Relaxed point defects in FeAlLi2O4 (P2/m)

Each is one defect in a periodic cell, named by the atoms that it adds and removes. Nearby atoms may have rearranged, and its site needn't be the most stable one. Unless it was free, the lattice is the bulk crystal's, which may come from another functional.

One O vacancy (Al12Fe12Li24O47, net moment 2 μB), relaxed in r2SCAN+U:
95
Lattice="-1.6738 -8.6176 4.7756 0 -17.2351 0 10.0263 0 -0.0067" pbc="T T T"
Fe 5.074 -17.246 0.006
Fe 0.043 -14.435 0.019
Fe 5.081 -14.351 0.005
Al 2.532 -12.937 0.031
Al 7.581 -12.935 -0.001
Fe 0.037 -11.564 0.019
Fe 5.05 -11.494 0.005
Al 2.532 -10.068 0.008
Al 7.56 -10.063 0.004
Fe 0.029 -8.643 0.019
Fe 5.045 -8.619 0
Al 7.546 -7.185 -0.003
Fe 0.027 -5.736 0.023
Fe 5.041 -5.745 0.003
Al 2.529 -4.288 0.011
Al 7.548 -4.31 0.011
Fe 5.041 -2.868 0.011
Fe 0.019 -2.838 0.001
Al 2.526 -1.413 0.021
Al 7.568 -1.441 -0.003
O 3.281 -17.172 1.03
O 3.296 -14.415 1.036
O 3.314 -8.617 1.029
O 8.322 -8.621 1.049
O 3.31 -5.738 1.033
O 5.957 -18.67 1.086
O 0.943 -18.604 1.086
O 8.331 -17.225 1.055
O 5.956 -15.803 1.07
O 8.322 -14.391 1.054
O 0.993 -12.917 1.132
O 5.964 -12.932 1.082
O 3.333 -11.493 1.062
O 8.328 -11.501 1.058
O 0.953 -10.052 1.082
O 5.955 -10.055 1.072
O 0.951 -7.178 1.067
O 5.944 -7.184 1.062
O 8.32 -5.75 1.054
O 0.946 -4.293 1.082
O 5.948 -4.31 1.079
O 3.31 -2.85 1.064
O 8.323 -2.871 1.055
Li 1.734 -8.635 2.342
Li 4.246 -21.546 2.393
Li 9.169 -21.526 2.409
Li 1.689 -20.129 2.403
Li 6.739 -20.112 2.411
Li 4.252 -18.712 2.414
Li -0.811 -18.639 2.393
Li 6.695 -17.251 2.399
Li 4.159 -15.793 2.373
Li 8.98 -15.799 2.424
Li 6.701 -14.355 2.393
Li 1.741 -14.205 2.44
Li -0.783 -12.972 2.379
Li 4.251 -12.888 2.411
Li 1.691 -11.467 2.392
Li 6.733 -11.498 2.397
Li 4.236 -10.061 2.387
Li 9.173 -10.096 2.382
Li 6.721 -8.636 2.399
Li 4.205 -7.183 2.38
Li 9.159 -7.176 2.39
Li 1.73 -5.719 2.352
Li 6.741 -5.746 2.42
Li 1.756 -17.367 2.458
O 2.541 -7.18 3.639
O 5.107 -22.977 3.728
O 2.457 -21.558 3.721
O 7.456 -21.512 3.683
O 0.098 -20.127 3.744
O 5.097 -20.108 3.734
O 2.458 -18.683 3.704
O 7.474 -18.67 3.715
O 0.085 -17.236 3.714
O 5.097 -17.241 3.727
O 2.442 -15.796 3.67
O 7.463 -15.798 3.709
O 0.082 -14.351 3.719
O 5.094 -14.36 3.732
O 2.454 -12.908 3.716
O 7.466 -12.933 3.717
O 5.086 -11.499 3.738
O 7.441 -10.103 3.678
O 2.445 -10.035 3.722
O 5.095 -8.636 3.732
O 7.427 -7.231 3.654
O 0.105 -23.024 3.77
O 0.084 -11.458 3.751
O 0.093 -8.551 3.762
Al 1.011 -24.405 4.625
Al 0.854 -15.796 4.748
Fe -1.633 -25.773 4.767
Al 5.89 -24.424 4.763
